Relaxed structures from a DFT study of interstitial F in amorphous In-Ga-Zn oxide (In:Ga:Zn = 1:1:4)

They can include metastable forms and reference structures, such as a clean host or a free molecule. Learned potentials proposed many of the starting structures, and made any amorphous part.

A periodic cell (FGa12In12O84Zn48, charge -1), relaxed in r2SCAN:
157
Lattice="12.4607 0 0 0 12.4607 0 0 0 12.4607" pbc="T T T"
O 1.97 2.364 0.036
Zn 3.81 3.213 0.001
O 10.745 6.415 0.011
Zn 11.306 8.247 0.02
O 11.311 11.295 0.005
Zn 5.847 12.137 0.033
O 7.511 7.763 0.095
Zn 9.423 10.431 0.117
Zn 2.303 0.495 0.175
O 2.497 10.025 0.167
O 7.852 11.609 0.294
Zn 1.213 5.634 0.389
Zn 6.906 2.765 0.528
Zn 7.547 5.799 0.46
In 2.436 8.04 0.485
O 11.457 1.483 0.585
O 3.158 4.932 0.715
O 4.129 0.104 0.798
Ga 4.584 6.088 0.942
O 0.589 7.44 1.167
In 0.157 3.018 1.26
Ga 11.796 12.386 1.441
O 8.472 1.915 1.49
O 5.242 2.944 1.464
O 5.524 9.938 1.465
Zn 3.753 10.795 1.486
O 10.566 3.932 1.629
O 10.099 9.217 1.582
O 1.15 12.037 1.606
Ga 10.529 5.812 1.734
Zn 8.435 8.258 1.757
O 6.084 5.762 1.892
O 8.808 6.327 1.979
Zn 8.059 0.141 2.085
O 3.591 7.262 2.169
Zn 4.672 1.233 2.297
O 0.961 4.638 2.341
Zn 2.799 3.936 2.424
Zn 5.171 8.378 2.669
O 3.016 2.039 2.885
O 6.196 0.252 3.09
In 9.308 2.979 3.101
Zn 0.486 7.681 3.111
O 11.234 11.999 3.111
Zn 5.741 3.944 3.214
O 7.139 8.577 3.191
O 3.085 10.47 3.224
Zn 6.676 10.61 3.227
Ga 1.327 11.011 3.19
Zn 7.377 6.18 3.269
O 11.292 6.427 3.411
O 0.188 9.599 3.351
O 8.575 11.213 3.438
O 0.132 2.359 3.492
In 10.54 10.055 3.484
O 7.653 4.15 3.594
O 3.966 4.733 3.71
Ga 1.776 1.689 4.137
Ga 3.457 6.482 4.082
In 12.344 4.626 4.173
Zn 11.512 0.921 4.402
O 1.651 6.77 4.363
O 4.893 7.551 4.426
O 1.373 12.366 4.55
O 9.546 1.44 4.575
O 10.375 4.016 4.719
Zn 5.863 1.168 4.83
Zn 3.956 10.954 4.836
O 8.117 6.673 4.983
Zn 10.114 7.032 5.006
O 5.856 10.274 5.03
Zn 8.609 12.257 5.101
O 5.605 3.035 5.159
Zn 8.534 4.789 5.275
In 6.594 8.267 5.322
O 10.532 8.92 5.276
Zn 3.779 3.757 5.548
O 2.207 2.611 5.658
O 4.382 0.221 5.777
O 3.425 5.675 6.14
O 0.426 4.833 6.211
O 2.655 10.459 6.205
O 7.147 0.524 6.304
O 11.905 1.287 6.275
Zn 1.591 6.405 6.312
In 10.107 2.529 6.402
Ga 1.41 11.819 6.36
Zn 5.874 11.532 6.545
O 12.346 10.95 6.736
O 9.359 11.402 6.717
O 8.435 3.679 6.787
Zn 12.151 9.07 6.801
Zn 9.375 9.499 6.848
O 10.051 6.324 6.892
In 6.447 3.38 7.146
O 7.725 8.466 7.085
In 0.819 2.703 7.237
O 6.367 5.523 7.154
O 4.875 8.002 7.284
Zn 3.802 1.124 7.42
Ga 4.691 6.19 7.354
Zn 8.073 6.413 7.473
O 1.264 7.959 7.475
O 4.335 3.074 7.589
Zn 11.53 5.261 7.592
Zn 11.037 12.163 7.558
O 1.862 0.591 7.715
In 3.226 9.202 7.652
Zn 8.253 0.132 7.931
O 11.367 3.394 7.966
O 5.201 10.534 8.063
O 9.775 1.296 8.152
O 10.725 8.926 8.205
Zn 6.305 8.881 8.36
Zn 10.247 7.172 8.778
O 4.974 0.752 9.044
O 1.752 3.478 8.983
Ga 3.517 3.874 9.048
O 3.923 5.687 8.984
O 6.923 3.185 9.227
O 11.924 6.294 9.344
Zn 0.875 0.146 9.372
Ga 10.575 2.406 9.464
O 8.593 6.344 9.463
Ga 5.721 11.584 9.478
O 11.559 11.674 9.47
O 7.526 11.843 9.521
O 2.761 9.065 9.628
In 1.041 7.704 9.688
Zn 10.995 9.901 9.887
O 12.263 1.717 10.05
Ga 5.698 2.127 10.081
Zn 8.184 4.434 10.127
O 6.656 8.629 10.138
O 10.074 3.907 10.437
O 4.199 3.084 10.578
Zn 3.959 6.535 10.655
Zn 8.344 7.859 10.72
Zn 1.088 2.997 10.773
Zn 3.154 10.538 10.799
O 9.627 1.432 10.984
Zn 11.3 5.306 10.965
O 0.019 9.005 11.012
O 1.801 11.966 10.957
Zn 8.134 0.32 11.103
O 5.081 10.897 11.085
Zn 11.232 0.352 11.151
O 2.049 6.706 11.24
O 9.742 9.14 11.165
O 6.451 1.356 11.595
F 5.399 5.368 11.725
O 0.197 4.284 11.937
Zn 0.673 10.604 11.925
In 5.951 9.072 12.004
O 7.968 4.13 12.115
O 4.421 7.637 12.182
Zn 9.661 2.912 12.371

A periodic cell (FGa12In12O84Zn48, charge -1), relaxed in HSE06:
157
Lattice="12.4607 0 0 0 12.4607 0 0 0 12.4607" pbc="T T T"
O 1.968 2.364 0.048
O 10.785 6.41 0.031
Zn 11.282 8.254 0.005
O 11.315 11.31 0.005
Zn 5.841 12.136 0.017
O 7.503 7.767 0.082
Zn 9.43 10.448 0.117
Zn 2.302 0.494 0.185
O 2.503 10.008 0.165
O 7.858 11.63 0.294
Zn 1.206 5.639 0.398
Zn 6.902 2.772 0.525
Zn 7.552 5.805 0.466
In 2.458 8.033 0.483
O 11.468 1.489 0.603
O 3.151 4.936 0.725
O 4.128 0.092 0.802
Ga 4.583 6.079 0.948
O 0.631 7.435 1.176
In 0.157 3.023 1.258
O 5.528 9.919 1.447
Ga 11.802 12.388 1.443
O 8.47 1.933 1.498
O 5.239 2.95 1.466
Zn 3.76 10.778 1.487
O 10.095 9.229 1.581
O 1.147 12.025 1.605
O 10.568 3.932 1.651
Ga 10.542 5.81 1.746
Zn 8.438 8.256 1.739
O 6.091 5.781 1.886
O 8.823 6.333 1.97
Zn 8.048 0.155 2.084
O 3.618 7.271 2.164
Zn 4.663 1.235 2.287
Zn 2.794 3.941 2.437
O 0.948 4.621 2.363
Zn 5.219 8.349 2.655
O 3.017 2.045 2.907
O 6.192 0.264 3.092
In 9.3 2.98 3.106
Zn 0.507 7.682 3.115
O 11.238 11.996 3.108
Zn 5.734 3.937 3.223
O 7.168 8.595 3.188
O 3.075 10.484 3.222
Zn 6.683 10.624 3.232
Ga 1.32 11.011 3.192
Zn 7.401 6.16 3.262
O 0.18 9.604 3.346
O 11.307 6.41 3.419
O 8.583 11.223 3.434
O 0.132 2.353 3.498
In 10.543 10.059 3.473
O 7.65 4.146 3.59
O 3.968 4.742 3.709
Ga 1.772 1.686 4.146
Ga 3.488 6.494 4.081
In 12.312 4.588 4.169
Zn 11.505 0.924 4.399
O 1.711 6.847 4.372
O 4.957 7.511 4.421
O 9.548 1.448 4.575
O 1.372 12.365 4.554
O 10.361 4.004 4.722
Zn 3.945 10.939 4.84
Zn 5.864 1.162 4.854
O 8.13 6.665 4.978
Zn 10.121 7.037 5.01
O 5.847 10.255 5.016
Zn 8.619 12.256 5.102
O 5.604 3.034 5.17
Zn 8.524 4.778 5.279
In 6.635 8.273 5.288
O 10.513 8.93 5.254
Zn 3.774 3.753 5.548
O 2.191 2.616 5.662
O 4.379 0.208 5.782
O 3.435 5.666 6.143
O 0.417 4.848 6.177
O 2.654 10.457 6.223
O 7.146 0.488 6.296
O 11.896 1.291 6.277
Zn 1.602 6.405 6.286
In 10.101 2.526 6.405
Ga 1.413 11.817 6.36
Zn 5.864 11.508 6.534
O 12.356 10.951 6.742
O 9.367 11.406 6.722
O 8.416 3.65 6.772
Zn 12.159 9.078 6.822
Zn 9.38 9.502 6.84
O 10.05 6.318 6.895
O 7.711 8.474 7.066
In 0.813 2.69 7.234
In 6.434 3.406 7.154
O 6.364 5.534 7.165
O 4.828 7.994 7.326
Zn 3.804 1.106 7.431
Ga 4.685 6.186 7.361
Zn 8.07 6.434 7.481
O 1.259 7.946 7.486
O 4.341 3.057 7.592
Zn 11.541 5.257 7.582
Zn 11.039 12.165 7.556
O 1.855 0.586 7.714
In 3.195 9.19 7.657
Zn 8.258 0.138 7.924
O 11.373 3.39 7.95
O 5.203 10.536 8.067
O 9.773 1.311 8.153
O 10.719 8.928 8.203
Zn 6.282 8.875 8.346
Zn 10.261 7.164 8.768
O 1.75 3.456 8.972
Ga 3.51 3.854 9.036
O 3.923 5.658 8.983
O 4.97 0.741 9.056
O 6.904 3.192 9.224
O 11.932 6.296 9.345
Zn 0.874 0.143 9.379
Ga 10.577 2.41 9.461
O 8.593 6.365 9.463
Ga 5.729 11.578 9.477
O 11.556 11.681 9.47
O 7.523 11.867 9.519
O 2.71 9.103 9.615
In 1.035 7.71 9.698
Zn 10.995 9.906 9.884
O 12.259 1.721 10.048
Ga 5.687 2.126 10.074
Zn 8.18 4.438 10.125
O 6.658 8.675 10.131
O 10.072 3.913 10.419
O 4.186 3.074 10.571
Zn 3.942 6.485 10.665
Zn 8.331 7.888 10.707
Zn 1.086 2.992 10.776
Zn 3.153 10.547 10.803
O 9.632 1.441 10.988
Zn 11.303 5.3 10.967
O 0.011 9.004 11.012
O 1.794 11.968 10.969
Zn 8.126 0.343 11.102
O 5.082 10.893 11.08
Zn 11.233 0.362 11.151
O 2.048 6.718 11.236
O 9.741 9.151 11.168
O 6.44 1.366 11.591
F 5.378 5.339 11.731
O 0.203 4.282 11.944
Zn 0.677 10.598 11.93
In 5.935 9.057 11.992
O 7.971 4.138 12.113
O 4.426 7.616 12.171
Zn 9.652 2.912 12.377
Zn 3.804 3.222 12.457
